Relaxed point defects in CdMg4S5 (P63/mmc)

Each is one defect in a periodic cell, named by the atoms that it adds and removes. Nearby atoms may have rearranged, and its site needn't be the most stable one. Unless it was free, the lattice is the bulk crystal's, which may come from another functional.

Cd in place of one S atom (Cd19Mg72S89, charge +1, atomic moments summing to 0.4 μB), relaxed in r2SCAN+rVV10:
180
Lattice="11.0159 0 0 5.5079 9.54 0 0 0 31.027" pbc="T T T"
Cd 11.014 2.121 1.601
S 3.61 2.131 1.682
S 7.402 2.133 1.678
S 9.192 5.245 1.695
S 12.83 5.244 1.685
S 5.504 5.3 1.688
S 7.3 8.521 1.694
S 11.012 8.48 1.671
S 14.728 8.526 1.68
Mg 7.341 -0.001 3.186
Mg 5.504 3.186 3.2
Mg 3.672 6.358 3.199
Mg 7.344 6.361 3.194
Mg 11.01 6.361 3.185
Mg 9.176 9.536 3.186
Mg 1.956 3.251 3.348
Mg 9.054 3.257 3.348
Mg 5.509 9.394 3.348
S 1.841 1.056 4.749
S 5.507 1.07 4.697
S 11.014 4.248 4.748
S 9.171 7.417 4.699
S 12.858 7.418 4.696
S 9.17 1.055 4.752
S 3.699 4.258 4.758
S 7.31 4.259 4.76
S 5.505 7.384 4.761
Mg 11.008 0.006 6.321
Mg 5.502 3.166 6.289
Mg 9.181 3.17 6.32
Mg 12.835 3.169 6.32
Mg 7.347 6.362 6.288
Mg 11.009 6.362 6.261
Mg 14.671 6.363 6.288
Mg 9.178 9.534 6.261
Mg 12.842 9.534 6.262
S 3.666 2.111 7.775
S 7.333 2.111 7.778
S 11.006 2.115 7.798
S 5.499 5.295 7.792
S 9.173 5.298 7.777
S 12.841 5.298 7.775
S 7.34 8.473 7.777
S 11.008 8.474 7.754
S 14.675 8.474 7.779
Mg 1.835 3.18 9.339
Mg 5.501 3.182 9.326
Mg 9.169 3.18 9.34
Mg 3.669 6.354 9.326
Mg 7.334 6.354 9.326
Mg 11.01 6.358 9.317
Mg 5.502 9.531 9.34
Mg 9.175 9.535 9.317
Mg 12.844 9.536 9.318
S 1.833 1.057 10.825
S 5.502 1.056 10.816
S 9.173 1.056 10.826
S 3.666 4.237 10.827
S 7.338 4.237 10.827
S 11.012 4.239 10.826
S 5.502 7.417 10.826
S 9.176 7.419 10.817
S 12.846 7.418 10.817
Mg 5.498 3.172 12.37
Mg 9.172 3.174 12.373
Mg 12.842 3.173 12.374
Mg 7.336 6.355 12.369
Mg 11.007 6.356 12.365
Mg 14.677 6.355 12.37
Mg 9.172 9.534 12.365
Mg 12.841 9.534 12.365
Mg 16.516 9.535 12.374
S 3.663 2.113 13.842
S 7.334 2.113 13.841
S 11.006 2.114 13.844
S 5.499 5.294 13.842
S 9.17 5.295 13.84
S 12.842 5.295 13.84
S 7.336 8.473 13.841
S 11.006 8.474 13.838
S 14.677 8.474 13.84
Cd 0.001 0.001 15.523
Cd 3.673 0.002 15.521
Cd 7.344 0.002 15.521
Cd 1.837 3.184 15.523
Cd 5.508 3.182 15.522
Cd 9.18 3.184 15.523
Cd 3.672 6.363 15.522
Cd 7.345 6.363 15.522
Cd 11.016 6.363 15.521
S 1.847 1.072 17.195
S 5.517 1.07 17.195
S 9.189 1.071 17.195
S 3.682 4.251 17.196
S 7.353 4.252 17.195
S 11.026 4.252 17.194
S 5.517 7.431 17.195
S 9.191 7.432 17.195
S 12.861 7.431 17.194
Mg 0.01 0.01 18.675
Mg 3.681 0.011 18.677
Mg 7.353 0.011 18.676
Mg 1.844 3.191 18.676
Mg 5.517 3.19 18.677
Mg 9.189 3.192 18.674
Mg 3.681 6.371 18.677
Mg 7.353 6.371 18.676
Mg 11.025 6.37 18.676
S 3.677 2.128 20.209
S 7.351 2.128 20.209
S 11.02 2.128 20.209
S 5.514 5.308 20.208
S 9.185 5.309 20.209
S 12.857 5.309 20.209
S 7.35 8.487 20.21
S 11.021 8.487 20.209
S 14.693 8.488 20.21
Mg 0.008 0.009 21.713
Mg 3.681 0.009 21.719
Mg 7.348 0.009 21.719
Mg 1.843 3.19 21.714
Mg 5.515 3.188 21.716
Mg 9.187 3.191 21.714
Mg 3.677 6.37 21.717
Mg 7.353 6.37 21.718
Mg 11.023 6.371 21.719
S 1.847 1.072 23.25
S 9.189 1.072 23.249
S 5.517 7.429 23.25
S 5.517 1.069 23.259
S 3.683 4.252 23.251
S 7.351 4.252 23.25
S 11.026 4.253 23.251
S 9.192 7.434 23.258
S 12.859 7.433 23.258
Mg 0.009 0.006 24.743
Mg 1.848 3.193 24.747
Mg 9.183 3.194 24.744
Mg 3.677 0.012 24.76
Mg 7.353 0.012 24.759
Mg 5.515 3.194 24.758
Mg 3.683 6.367 24.757
Mg 7.348 6.367 24.756
Mg 11.024 6.369 24.76
S 3.682 2.127 26.3
S 7.343 2.127 26.295
S 11.02 2.127 26.277
S 5.511 5.306 26.295
S 9.182 5.314 26.295
S 12.859 5.313 26.299
S 7.352 8.481 26.294
S 11.02 8.488 26.32
S 14.689 8.481 26.293
Mg 0.005 0.011 27.767
Mg 3.686 0.004 27.812
Mg 7.345 0.005 27.81
Mg 5.514 3.179 27.804
Mg 9.188 3.187 27.769
Mg 12.852 3.185 27.771
Mg 7.36 6.374 27.803
Mg 11.022 6.38 27.813
Mg 14.685 6.374 27.805
S 1.871 1.05 29.268
S 9.162 1.054 29.261
S 3.699 4.261 29.313
S 7.327 4.267 29.307
S 11.02 4.286 29.268
S 5.518 7.399 29.304
S 5.517 1.082 29.352
S 9.181 7.427 29.356
S 12.87 7.426 29.354
Cd 1.903 3.223 30.868
Cd 9.111 3.228 30.863
Cd 5.511 9.458 30.862
Cd 3.67 0.005 31.006
Cd 7.348 0.006 30.997
Cd 5.509 3.183 31.022
Cd 7.35 6.367 31.024
Cd 11.016 6.361 31.008
Cd 14.687 6.365 31.022

Cd in place of one S atom (Cd19Mg72S89, charge -1, atomic moments summing to 0.5 μB), loosely relaxed in r2SCAN+rVV10:
180
Lattice="11.0159 0 0 5.5079 9.54 0 0 0 31.027" pbc="T T T"
Cd 5.496 3.155 0.025
Cd 7.35 6.343 0.031
Cd 14.663 6.343 0.027
Cd 10.919 2.016 1.652
S 3.542 2.093 1.684
S 7.356 2.104 1.709
S 12.778 5.214 1.703
S 5.469 5.255 1.716
S 9.156 5.307 1.744
S 14.656 8.428 1.73
S 11.009 8.478 1.67
S 7.362 8.396 1.755
Mg 5.455 3.121 3.18
Mg 7.328 6.318 3.201
Mg 14.624 6.309 3.188
Mg 10.977 6.352 3.178
Mg 9.154 9.497 3.179
Mg 12.834 9.515 3.178
Mg 9.116 3.217 3.295
Mg 12.805 3.151 3.327
Mg 5.509 9.408 3.279
S 5.472 1.028 4.738
S 12.815 7.384 4.747
S 1.833 0.998 4.834
S 9.118 1.006 4.828
S 3.629 4.198 4.756
S 7.302 4.208 4.767
S 10.978 4.247 4.84
S 5.476 7.365 4.771
S 9.157 7.391 4.772
Mg 5.47 3.137 6.259
Mg 9.149 3.129 6.295
Mg 12.802 3.132 6.306
Mg 7.318 6.327 6.268
Mg 10.982 6.336 6.266
Mg 14.645 6.325 6.261
Mg 9.152 9.502 6.264
Mg 12.82 9.506 6.258
Mg 16.481 9.51 6.29
S 3.644 2.091 7.816
S 7.298 2.09 7.817
S 10.978 2.081 7.837
S 5.469 5.26 7.804
S 9.135 5.267 7.82
S 12.826 5.267 7.817
S 7.306 8.435 7.82
S 10.983 8.448 7.801
S 14.652 8.433 7.817
Mg 5.476 3.153 9.313
Mg 9.144 3.152 9.323
Mg 12.823 3.15 9.327
Mg 7.308 6.326 9.313
Mg 10.984 6.326 9.311
Mg 14.66 6.326 9.313
Mg 9.146 9.509 9.311
Mg 12.823 9.509 9.309
Mg 16.492 9.501 9.322
S 1.812 1.034 10.848
S 5.483 1.033 10.844
S 9.154 1.035 10.846
S 3.648 4.216 10.847
S 7.318 4.215 10.847
S 10.992 4.216 10.849
S 5.483 7.394 10.847
S 9.158 7.397 10.844
S 12.824 7.396 10.844
Mg 5.485 3.157 12.36
Mg 9.158 3.157 12.364
Mg 12.829 3.157 12.366
Mg 7.322 6.338 12.36
Mg 10.993 6.339 12.359
Mg 14.664 6.339 12.36
Mg 9.158 9.518 12.359
Mg 12.829 9.517 12.358
Mg 16.5 9.519 12.363
S 7.325 2.103 13.849
S 9.161 5.283 13.849
S 12.835 5.282 13.849
S 7.325 8.462 13.848
S 10.997 8.464 13.848
S 14.67 8.462 13.849
S 3.655 2.103 13.85
S 10.998 2.102 13.85
S 5.489 5.282 13.852
Cd 0 0 15.519
Cd 3.672 0 15.519
Cd 7.344 0 15.518
Cd 1.837 3.181 15.52
Cd 5.508 3.18 15.52
Cd 9.18 3.18 15.52
Cd 3.671 6.361 15.519
Cd 7.344 6.361 15.519
Cd 11.016 6.361 15.518
S 1.854 1.077 17.192
S 5.526 1.077 17.191
S 9.197 1.077 17.192
S 3.689 4.258 17.192
S 7.363 4.258 17.191
S 11.033 4.258 17.191
S 5.525 7.438 17.191
S 9.198 7.437 17.191
S 12.869 7.438 17.19
Mg 0.022 0.022 18.677
Mg 3.693 0.023 18.677
Mg 7.367 0.022 18.677
Mg 1.857 3.202 18.676
Mg 5.53 3.203 18.678
Mg 9.202 3.202 18.676
Mg 3.694 6.382 18.678
Mg 7.365 6.381 18.679
Mg 11.038 6.382 18.676
S 3.696 2.145 20.193
S 7.367 2.145 20.194
S 11.039 2.144 20.194
S 5.53 5.324 20.192
S 9.203 5.324 20.195
S 12.876 5.324 20.194
S 7.367 8.504 20.195
S 11.039 8.505 20.19
S 14.712 8.505 20.195
Mg 0.03 0.03 21.722
Mg 3.707 0.03 21.72
Mg 7.37 0.03 21.722
Mg 1.867 3.211 21.718
Mg 5.539 3.21 21.726
Mg 9.208 3.211 21.72
Mg 3.701 6.392 21.726
Mg 7.374 6.391 21.725
Mg 11.047 6.397 21.719
S 1.876 1.094 23.219
S 5.543 1.093 23.226
S 9.211 1.094 23.221
S 3.71 4.277 23.22
S 7.375 4.278 23.223
S 11.05 4.282 23.216
S 5.542 7.451 23.226
S 9.218 7.458 23.221
S 12.884 7.459 23.223
Mg 0.037 0.032 24.761
Mg 3.694 0.04 24.76
Mg 7.393 0.043 24.763
Mg 1.873 3.221 24.751
Mg 5.543 3.224 24.776
Mg 9.212 3.222 24.757
Mg 3.713 6.393 24.775
Mg 7.372 6.394 24.776
Mg 11.049 6.388 24.757
S 3.724 2.169 26.246
S 11.051 2.157 26.219
S 9.191 5.35 26.241
S 12.909 5.35 26.239
S 7.363 2.167 26.252
S 5.537 5.33 26.298
S 7.375 8.494 26.25
S 11.055 8.528 26.271
S 14.725 8.497 26.252
Mg 0.034 0.032 27.792
Mg 3.744 0.028 27.804
Mg 7.389 0.046 27.815
Mg 1.878 3.222 27.769
Mg 9.214 3.217 27.78
Mg 7.382 6.389 27.85
Mg 11.058 6.476 27.79
Mg 5.539 3.211 27.857
Mg 3.697 6.388 27.852
S 1.941 1.058 29.127
S 11.054 4.404 29.079
S 9.189 1.077 29.166
S 5.551 1.087 29.331
S 7.38 4.263 29.343
S 5.538 7.428 29.329
S 9.204 7.457 29.329
S 12.892 7.469 29.333
S 3.679 4.255 29.355
Cd 0.1 0.001 30.897
Cd 12.664 3.135 30.855
Cd 9.343 3.262 30.87
Cd 3.645 0.019 31.011
Cd 7.454 0.06 31.001
Cd 11.024 6.359 31.009

One S vacancy (Cd38Mg152S189, charge +2), relaxed in r2SCAN+rVV10:
379
Lattice="-12.8518 -9.54 0 1.836 -15.9 0 -5.5079 3.18 31.027" pbc="T T T"
S -9.222 -20.219 1.677
S -5.518 -20.143 1.681
S -11.019 -16.978 1.68
S -7.353 -16.974 1.683
S -3.66 -16.955 1.681
S -9.189 -13.771 1.683
S -5.497 -13.783 1.683
S -1.751 -13.777 1.677
S 0.036 -10.678 1.678
S -7.358 -10.593 1.681
S -3.671 -10.609 1.682
S -11.066 -10.53 1.677
S -9.268 -7.416 1.678
S -5.525 -7.421 1.682
S -1.832 -7.435 1.682
S -3.665 -4.23 1.682
S 0.001 -4.235 1.681
S -1.791 -0.99 1.677
Mg -11.018 -19.085 3.182
Mg -7.329 -19.069 3.188
Mg -3.667 -19.075 3.183
Mg -9.184 -15.909 3.181
Mg -5.505 -15.901 3.181
Mg -1.836 -15.9 3.182
Mg -11.017 -12.745 3.188
Mg -7.352 -12.719 3.181
Mg -3.695 -12.713 3.189
Mg -9.186 -9.541 3.181
Mg -5.521 -9.54 3.183
Mg -1.861 -9.532 3.188
Mg -3.675 -6.363 3.184
Mg 0 -6.372 3.182
Mg -7.327 -6.349 3.188
Mg -1.837 -3.206 3.188
Mg -8.996 -22.153 3.306
Mg -0.191 -12.614 3.307
Mg -12.854 -9.759 3.306
S -11.02 -21.258 4.636
S 0.046 -14.815 4.635
S -11.067 -8.454 4.635
S -9.182 -18.041 4.692
S -5.502 -18.012 4.7
S -11.015 -14.857 4.7
S -7.347 -14.842 4.695
S -3.661 -14.833 4.692
S -9.2 -11.654 4.691
S -5.525 -11.66 4.7
S -7.367 -8.472 4.692
S -3.685 -8.479 4.701
S -0.003 -8.505 4.692
S -5.503 -5.296 4.701
S -1.837 -5.313 4.701
S -3.656 -2.111 4.692
S -7.299 -21.174 4.758
S -12.854 -11.719 4.757
S -1.888 -11.635 4.758
Mg -11.018 -19.076 6.242
Mg -12.854 -15.905 6.246
Mg -9.179 -15.906 6.245
Mg -5.51 -15.897 6.245
Mg -1.845 -15.904 6.242
Mg -7.352 -12.724 6.245
Mg -9.178 -9.547 6.242
Mg -5.514 -9.543 6.246
Mg -3.675 -6.363 6.246
Mg -5.51 -3.18 6.246
Mg -9.189 -22.265 6.288
Mg -7.339 -19.055 6.264
Mg -10.999 -12.743 6.263
Mg -3.703 -12.73 6.264
Mg 0.002 -12.726 6.288
Mg -12.855 -9.536 6.288
Mg -1.848 -9.516 6.264
Mg -7.319 -6.369 6.264
Mg -1.858 -3.203 6.264
S -12.846 -20.145 7.746
S -9.191 -20.146 7.744
S -11.019 -16.967 7.746
S -3.671 -16.961 7.746
S -1.832 -13.787 7.744
S -11.018 -10.594 7.744
S -7.35 -10.601 7.747
S -9.19 -7.429 7.745
S -1.842 -1.053 7.745
S -11.019 -23.323 7.758
S -7.347 -16.958 7.756
S -12.854 -13.788 7.762
S -9.179 -13.785 7.756
S -5.515 -13.785 7.757
S -3.68 -10.601 7.762
S -5.508 -7.425 7.757
S -1.839 -7.419 7.758
S -7.344 -4.239 7.762
S -3.678 -4.244 7.757
Mg -12.86 -22.261 9.315
Mg -11.017 -19.082 9.301
Mg -7.346 -19.082 9.305
Mg -12.852 -15.902 9.303
Mg -9.187 -15.905 9.301
Mg -5.507 -15.904 9.301
Mg -1.84 -15.9 9.3
Mg -11.02 -12.724 9.304
Mg -7.348 -12.719 9.301
Mg -3.676 -12.721 9.305
Mg -12.854 -9.548 9.315
Mg -9.184 -9.544 9.3
Mg -5.511 -9.545 9.303
Mg -1.842 -9.541 9.305
Mg -11.015 -6.358 9.315
Mg -7.344 -6.361 9.304
Mg -3.676 -6.362 9.307
Mg -5.513 -3.181 9.302
Mg -1.839 -3.186 9.304
S -11.022 -21.205 10.809
S -12.854 -18.025 10.806
S -9.181 -18.022 10.806
S -5.512 -18.021 10.809
S -11.018 -14.842 10.809
S -7.347 -14.843 10.802
S -3.676 -14.841 10.806
S -12.857 -11.664 10.805
S -9.184 -11.664 10.806
S -5.512 -11.663 10.81
S -1.839 -11.66 10.805
S -14.688 -8.483 10.808
S -11.02 -8.479 10.808
S -7.35 -8.483 10.805
S -3.675 -8.483 10.81
S -9.181 -5.303 10.804
S -5.512 -5.302 10.811
S -1.839 -5.303 10.81
S -3.673 -2.12 10.804
Mg -12.857 -22.263 12.36
Mg -11.017 -19.083 12.354
Mg -7.348 -19.083 12.356
Mg -12.855 -15.903 12.355
Mg -9.182 -15.901 12.354
Mg -5.513 -15.901 12.354
Mg -11.019 -12.722 12.356
Mg -7.347 -12.725 12.354
Mg -3.674 -12.722 12.356
Mg -12.853 -9.543 12.36
Mg -9.185 -9.543 12.354
Mg -5.511 -9.542 12.355
Mg -1.84 -9.541 12.357
Mg -11.018 -6.36 12.36
Mg -7.346 -6.363 12.357
Mg -3.675 -6.362 12.356
Mg -5.51 -3.181 12.354
Mg -1.841 -3.184 12.357
Mg -3.675 -0.001 12.354
S -12.854 -20.141 13.834
S -9.182 -20.141 13.836
S -11.018 -16.963 13.833
S -7.347 -16.963 13.834
S -12.854 -13.782 13.834
S -9.183 -13.781 13.835
S -5.508 -13.782 13.834
S -1.84 -13.782 13.836
S -14.691 -10.602 13.834
S -11.018 -10.604 13.836
S -7.347 -10.601 13.832
S -3.676 -10.603 13.835
S -12.855 -7.421 13.836
S -9.182 -7.423 13.834
S -5.511 -7.423 13.836
S -1.838 -7.422 13.836
S -7.346 -4.24 13.833
S -3.675 -4.242 13.836
S -5.51 -1.061 13.833
Cd -12.855 -22.26 15.522
Cd -11.017 -19.081 15.52
Cd -12.853 -15.902 15.52
Cd -9.182 -15.902 15.52
Cd -5.51 -15.901 15.519
Cd -14.689 -12.722 15.521
Cd -11.018 -12.722 15.521
Cd -7.345 -12.721 15.52
Cd -3.674 -12.721 15.521
Cd -12.854 -9.543 15.522
Cd -9.182 -9.542 15.52
Cd -5.51 -9.542 15.52
Cd -1.839 -9.542 15.521
Cd -11.017 -6.361 15.522
Cd -7.345 -6.361 15.52
Cd -3.674 -6.361 15.521
Cd -9.181 -3.181 15.52
Cd -5.51 -3.181 15.52
Cd -3.673 -0.002 15.52
S -11.018 -21.2 17.198
S -12.854 -18.021 17.197
S -9.181 -18.022 17.198
S -14.689 -14.842 17.198
S -11.017 -14.84 17.197
S -7.345 -14.841 17.199
S -3.673 -14.84 17.197
S -12.852 -11.661 17.198
S -9.181 -11.661 17.198
S -5.51 -11.661 17.198
S -1.837 -11.661 17.199
S -14.69 -8.481 17.198
S -11.018 -8.482 17.198
S -7.345 -8.482 17.197
S -3.674 -8.48 17.199
S -9.181 -5.3 17.198
S -5.509 -5.302 17.199
S -7.346 -2.12 17.197
S -3.673 -2.121 17.198
Mg -12.852 -22.261 18.687
Mg -14.689 -19.081 18.687
Mg -11.017 -19.08 18.687
Mg -12.852 -15.901 18.686
Mg -9.182 -15.9 18.686
Mg -5.507 -15.901 18.686
Mg -14.689 -12.721 18.687
Mg -11.016 -12.721 18.687
Mg -7.345 -12.72 18.687
Mg -3.673 -12.72 18.687
Mg -12.854 -9.54 18.687
Mg -9.181 -9.54 18.686
Mg -5.508 -9.541 18.687
Mg -11.017 -6.361 18.686
Mg -7.345 -6.362 18.686
Mg -3.673 -6.36 18.688
Mg -9.18 -3.18 18.686
Mg -5.509 -3.18 18.685
Mg -3.673 0 18.686
S -12.853 -20.141 20.227
S -14.687 -16.96 20.225
S -11.017 -16.96 20.226
S -7.345 -16.959 20.223
S -12.853 -13.782 20.224
S -9.179 -13.781 20.226
S -5.51 -13.781 20.226
S -1.835 -13.78 20.225
S -14.69 -10.601 20.225
S -11.016 -10.6 20.225
S -7.345 -10.6 20.225
S -3.672 -10.6 20.228
S -12.852 -7.42 20.226
S -9.182 -7.42 20.226
S -5.508 -7.421 20.226
S -11.016 -4.241 20.223
S -7.344 -4.241 20.223
S -3.673 -4.24 20.226
S -5.507 -1.062 20.225
Mg -14.688 -19.079 21.738
Mg -11.016 -19.081 21.738
Mg -12.853 -15.9 21.738
Mg -9.18 -15.9 21.739
Mg -5.508 -15.901 21.737
Mg -14.687 -12.721 21.739
Mg -11.018 -12.72 21.738
Mg -7.345 -12.718 21.74
Mg -3.672 -12.722 21.737
Mg -12.854 -9.541 21.739
Mg -9.18 -9.541 21.738
Mg -5.51 -9.542 21.738
Mg -14.688 -6.362 21.74
Mg -11.018 -6.36 21.739
Mg -7.345 -6.359 21.738
Mg -3.671 -6.361 21.739
Mg -9.18 -3.18 21.737
Mg -5.509 -3.182 21.739
Mg -3.673 0.001 21.738
S -14.689 -21.199 23.282
S -12.852 -18.021 23.285
S -9.181 -18.02 23.278
S -14.688 -14.842 23.282
S -11.017 -14.84 23.279
S -7.343 -14.838 23.281
S -12.852 -11.66 23.282
S -9.182 -11.659 23.282
S -5.506 -11.661 23.283
S -14.691 -8.481 23.282
S -11.017 -8.482 23.278
S -7.343 -8.479 23.285
S -3.675 -8.482 23.283
S -12.856 -5.299 23.283
S -9.182 -5.301 23.278
S -5.507 -5.304 23.283
S -7.344 -2.12 23.278
S -3.671 -2.12 23.278
S -5.51 1.06 23.285
Mg -14.688 -19.08 24.782
Mg -11.014 -19.079 24.785
Mg -12.852 -15.9 24.785
Mg -9.181 -15.899 24.785
Mg -14.69 -12.723 24.786
Mg -11.014 -12.722 24.787
Mg -7.345 -12.719 24.788
Mg -3.671 -12.722 24.783
Mg -16.526 -9.542 24.784
Mg -12.853 -9.537 24.787
Mg -9.18 -9.539 24.784
Mg -5.51 -9.541 24.783
Mg -14.69 -6.361 24.789
Mg -11.017 -6.363 24.785
Mg -7.347 -6.359 24.785
Mg -3.671 -6.361 24.789
Mg -9.18 -3.181 24.782
Mg -5.507 -3.18 24.785
Mg -7.344 -0.002 24.784
S -12.86 -20.147 26.344
S -14.696 -16.966 26.346
S -11.015 -16.958 26.326
S -16.524 -13.784 26.337
S -12.853 -13.778 26.33
S -9.178 -13.779 26.338
S -5.509 -13.77 26.344
S -14.686 -10.602 26.329
S -11.018 -10.602 26.329
S -7.337 -10.606 26.346
S -16.523 -7.412 26.345
S -12.855 -7.419 26.338
S -9.183 -7.42 26.326
S -5.499 -7.424 26.345
S -11.015 -4.242 26.329
S -7.345 -4.239 26.329
S -9.181 -1.062 26.329
S -5.508 -1.063 26.326
S -3.673 -10.601 26.35
Mg -14.685 -19.078 27.825
Mg -16.522 -15.894 27.846
Mg -12.846 -15.88 27.831
Mg -9.179 -15.899 27.841
Mg -14.685 -12.723 27.843
Mg -11.017 -12.716 27.843
Mg -7.352 -12.723 27.847
Mg -3.672 -12.726 27.825
Mg -16.51 -9.558 27.83
Mg -12.856 -9.543 27.842
Mg -9.202 -9.545 27.831
Mg -5.513 -9.538 27.825
Mg -14.684 -6.366 27.847
Mg -11.018 -6.36 27.841
Mg -7.353 -6.341 27.83
Mg -12.831 -3.184 27.83
Mg -9.182 -3.181 27.842
Mg -5.508 -3.182 27.841
Mg -7.358 -0.017 27.83
S -12.809 -17.996 29.313
S -7.39 -8.455 29.313
S -9.191 -5.298 29.35
S -11.01 -2.113 29.349
S -7.343 -2.131 29.348
S -5.508 1.007 29.312
S -14.72 -21.182 29.428
S -16.526 -18.057 29.428
S -14.682 -14.85 29.359
S -11.007 -14.832 29.351
S -7.331 -14.839 29.357
S -16.522 -11.675 29.35
S -12.853 -11.661 29.354
S -9.176 -11.65 29.359
S -5.478 -11.644 29.429
S -14.7 -8.482 29.359
S -11.03 -8.477 29.35
S -12.863 -5.291 29.357
S -5.514 -5.315 29.357
Cd -14.552 -19 30.939
Cd -5.648 -9.462 30.94
Cd -5.509 3.019 30.939
Cd -16.525 -15.865 31.012
Cd -12.835 -15.878 31.021
Cd -9.179 -15.9 31.02
Cd -14.686 -12.718 31.021
Cd -11.022 -12.72 31.021
Cd -7.379 -12.74 31.013
Cd -16.514 -9.569 31.021
Cd -12.852 -9.546 31.022
Cd -9.211 -9.538 31.021
Cd -14.658 -6.38 31.012
Cd -11.019 -6.36 31.02
Cd -7.367 -6.339 31.02
Cd -12.823 -3.175 31.02
Cd -9.181 -3.182 31.021
Cd -5.509 -3.184 31.019
Cd -7.355 -0.031 31.02
